Relaxed structures: Sc2S2Se

In Sc2S2Se, one Sc atom in 18 was replaced by Ti or Y. All runs used one cell of 45 atoms, in which the atoms and the lattice relaxed.

Sc2S2Se (Immm), relaxed in r2SCAN+D3(BJ):
{"group": "Immm", "cell": {"a": 3.744, "b": 5.092, "c": 11.725}, "sites": [["S", "4j", 0, 0.5, 0.1877], ["Sc", "4i", 0, 0, 0.1638], ["Se", "2b", 0, 0.5, 0.5]]}

Ti substituting for Sc in Sc2S2Se (Immm), 1 in 18, spin-polarized, relaxed in HSE06:
{"group": "Imm2", "cell": {"a": 11.256, "b": 15.268, "c": 11.879}, "sites": [["S", "2a", 0, 0, 0.4751], ["S", "2a", 0, 0, 0.859], ["S", "4c", 0.1632, 0.5, 0.974], ["S", "4c", 0.1669, 0.5, 0.359], ["S", "4d", 0, 0.3332, 0.4756], ["S", "4d", 0, 0.337, 0.8558], ["S", "8e", 0.1658, 0.1673, 0.975], ["S", "8e", 0.167, 0.1666, 0.3578], ["Sc", "2b", 0, 0.5, 0.5055], ["Sc", "4c", 0.1666, 0, 0.0054], ["Sc", "4c", 0.1685, 0, 0.3299], ["Sc", "4d", 0, 0.1663, 0.5034], ["Sc", "4d", 0, 0.1671, 0.8286], ["Sc", "8e", 0.1663, 0.3345, 0.0035], ["Sc", "8e", 0.1668, 0.3334, 0.3297], ["Se", "2a", 0, 0, 0.1672], ["Se", "4c", 0.1644, 0.5, 0.6692], ["Se", "4d", 0, 0.3328, 0.1667], ["Se", "8e", 0.1668, 0.1661, 0.6664], ["Ti", "2b", 0, 0.5, 0.8284]]}

Ti substituting for Sc in Sc2S2Se (Immm), 1 in 18, spin-polarized, relaxed in r2SCAN:
{"group": "Imm2", "cell": {"a": 11.271, "b": 15.294, "c": 11.837}, "sites": [["S", "2a", 0, 0, 0.4758], ["S", "2a", 0, 0, 0.8567], ["S", "4c", 0.1624, 0.5, 0.3578], ["S", "4c", 0.1669, 0.5, 0.9757], ["S", "4d", 0, 0.3331, 0.8561], ["S", "4d", 0, 0.3373, 0.4794], ["S", "8e", 0.1657, 0.1673, 0.3568], ["S", "8e", 0.1672, 0.1666, 0.9771], ["Sc", "2b", 0, 0.5, 0.8278], ["Sc", "4c", 0.1665, 0, 0.328], ["Sc", "4c", 0.169, 0, 0.0029], ["Sc", "4d", 0, 0.1662, 0.8304], ["Sc", "4d", 0, 0.167, 0.5044], ["Sc", "8e", 0.1662, 0.3345, 0.3302], ["Sc", "8e", 0.1668, 0.3335, 0.0032], ["Se", "2a", 0, 0, 0.1659], ["Se", "4c", 0.1643, 0.5, 0.6641], ["Se", "4d", 0, 0.3327, 0.1666], ["Se", "8e", 0.1669, 0.166, 0.667], ["Ti", "2b", 0, 0.5, 0.5057]]}

Ti substituting for Sc in Sc2S2Se (Immm), 1 in 18, spin-polarized, relaxed in r2SCAN+D3(BJ):
{"group": "Imm2", "cell": {"a": 11.21, "b": 15.233, "c": 11.701}, "sites": [["S", "2b", 0, 0.5, 0.1448], ["S", "2b", 0, 0.5, 0.5209], ["S", "4c", 0.1622, 0, 0.0219], ["S", "4c", 0.1668, 0, 0.6451], ["S", "4d", 0, 0.1627, 0.1486], ["S", "4d", 0, 0.1669, 0.5201], ["S", "8e", 0.1657, 0.3327, 0.0209], ["S", "8e", 0.1672, 0.3334, 0.6464], ["Sc", "2a", 0, 0, 0.4949], ["Sc", "4c", 0.1668, 0.5, 0.9951], ["Sc", "4c", 0.169, 0.5, 0.6691], ["Sc", "4d", 0, 0.3331, 0.1704], ["Sc", "4d", 0, 0.3338, 0.4978], ["Sc", "8e", 0.1663, 0.1655, 0.9974], ["Sc", "8e", 0.1667, 0.1664, 0.6692], ["Se", "2b", 0, 0.5, 0.8325], ["Se", "4c", 0.1646, 0, 0.331], ["Se", "4d", 0, 0.1675, 0.8332], ["Se", "8e", 0.1669, 0.3342, 0.3337], ["Ti", "2a", 0, 0, 0.1718]]}

Y substituting for Sc in Sc2S2Se (Immm), 1 in 18, relaxed in HSE06:
{"group": "Imm2", "cell": {"a": 11.322, "b": 15.356, "c": 11.948}, "sites": [["S", "2a", 0, 0, 0.4747], ["S", "2a", 0, 0, 0.8558], ["S", "4c", 0.1666, 0.5, 0.3565], ["S", "4c", 0.1752, 0.5, 0.9794], ["S", "4d", 0, 0.329, 0.8634], ["S", "4d", 0, 0.3336, 0.4739], ["S", "8e", 0.1664, 0.1668, 0.3596], ["S", "8e", 0.1675, 0.1661, 0.9742], ["Sc", "2b", 0, 0.5, 0.5005], ["Sc", "4c", 0.1645, 0, 0.3291], ["Sc", "4c", 0.1657, 0, 0.0011], ["Sc", "4d", 0, 0.1655, 0.8303], ["Sc", "4d", 0, 0.167, 0.5043], ["Sc", "8e", 0.1666, 0.3332, 0.3291], ["Sc", "8e", 0.1683, 0.3327, 0.0059], ["Se", "2a", 0, 0, 0.1654], ["Se", "4c", 0.1719, 0.5, 0.661], ["Se", "4d", 0, 0.3329, 0.167], ["Se", "8e", 0.1659, 0.1691, 0.6674], ["Y", "2b", 0, 0.5, 0.827]]}

Y substituting for Sc in Sc2S2Se (Immm), 1 in 18, relaxed in PBEsol:
{"group": "Imm2", "cell": {"a": 11.198, "b": 15.248, "c": 11.732}, "sites": [["S", "2a", 0, 0, 0.4788], ["S", "2a", 0, 0, 0.8511], ["S", "4c", 0.1665, 0.5, 0.3523], ["S", "4c", 0.1755, 0.5, 0.9839], ["S", "4d", 0, 0.3288, 0.8593], ["S", "4d", 0, 0.3336, 0.4781], ["S", "8e", 0.1664, 0.1668, 0.3554], ["S", "8e", 0.1675, 0.1661, 0.9784], ["Sc", "2b", 0, 0.5, 0.4995], ["Sc", "4c", 0.1645, 0, 0.3302], ["Sc", "4c", 0.1655, 0, 0.9992], ["Sc", "4d", 0, 0.1653, 0.8317], ["Sc", "4d", 0, 0.1669, 0.5028], ["Sc", "8e", 0.1666, 0.3332, 0.3306], ["Sc", "8e", 0.1683, 0.3327, 0.0045], ["Se", "2a", 0, 0, 0.165], ["Se", "4c", 0.1719, 0.5, 0.661], ["Se", "4d", 0, 0.3329, 0.167], ["Se", "8e", 0.1659, 0.1692, 0.6674], ["Y", "2b", 0, 0.5, 0.8291]]}

Y substituting for Sc in Sc2S2Se (Immm), 1 in 18, relaxed in r2SCAN:
{"group": "Imm2", "cell": {"a": 11.342, "b": 15.386, "c": 11.912}, "sites": [["S", "2b", 0, 0.5, 0.1456], ["S", "2b", 0, 0.5, 0.5239], ["S", "4c", 0.1666, 0, 0.645], ["S", "4c", 0.1751, 0, 0.019], ["S", "4d", 0, 0.1664, 0.5247], ["S", "4d", 0, 0.1711, 0.1381], ["S", "8e", 0.1664, 0.3332, 0.6418], ["S", "8e", 0.1675, 0.3339, 0.0244], ["Sc", "2a", 0, 0, 0.4999], ["Sc", "4c", 0.1645, 0.5, 0.6705], ["Sc", "4c", 0.1657, 0.5, 0.9993], ["Sc", "4d", 0, 0.333, 0.4961], ["Sc", "4d", 0, 0.3345, 0.1694], ["Sc", "8e", 0.1666, 0.1668, 0.6705], ["Sc", "8e", 0.1683, 0.1674, 0.9944], ["Se", "2b", 0, 0.5, 0.8346], ["Se", "4c", 0.1719, 0, 0.339], ["Se", "4d", 0, 0.1673, 0.833], ["Se", "8e", 0.1659, 0.331, 0.3327], ["Y", "2a", 0, 0, 0.1725]]}

Y substituting for Sc in Sc2S2Se (Immm), 1 in 18, relaxed in r2SCAN+D3(BJ):
{"group": "Imm2", "cell": {"a": 11.281, "b": 15.326, "c": 11.777}, "sites": [["S", "2a", 0, 0, 0.4785], ["S", "2a", 0, 0, 0.8517], ["S", "4c", 0.1666, 0.5, 0.3526], ["S", "4c", 0.1752, 0.5, 0.9835], ["S", "4d", 0, 0.3288, 0.8596], ["S", "4d", 0, 0.3337, 0.4776], ["S", "8e", 0.1664, 0.1668, 0.3558], ["S", "8e", 0.1675, 0.166, 0.978], ["Sc", "2b", 0, 0.5, 0.4996], ["Sc", "4c", 0.1646, 0, 0.3299], ["Sc", "4c", 0.1656, 0, 0.9999], ["Sc", "4d", 0, 0.1654, 0.8312], ["Sc", "4d", 0, 0.167, 0.5034], ["Sc", "8e", 0.1666, 0.3332, 0.3301], ["Sc", "8e", 0.1683, 0.3326, 0.005], ["Se", "2a", 0, 0, 0.1652], ["Se", "4c", 0.1719, 0.5, 0.661], ["Se", "4d", 0, 0.3327, 0.167], ["Se", "8e", 0.1659, 0.1692, 0.6674], ["Y", "2b", 0, 0.5, 0.8285]]}
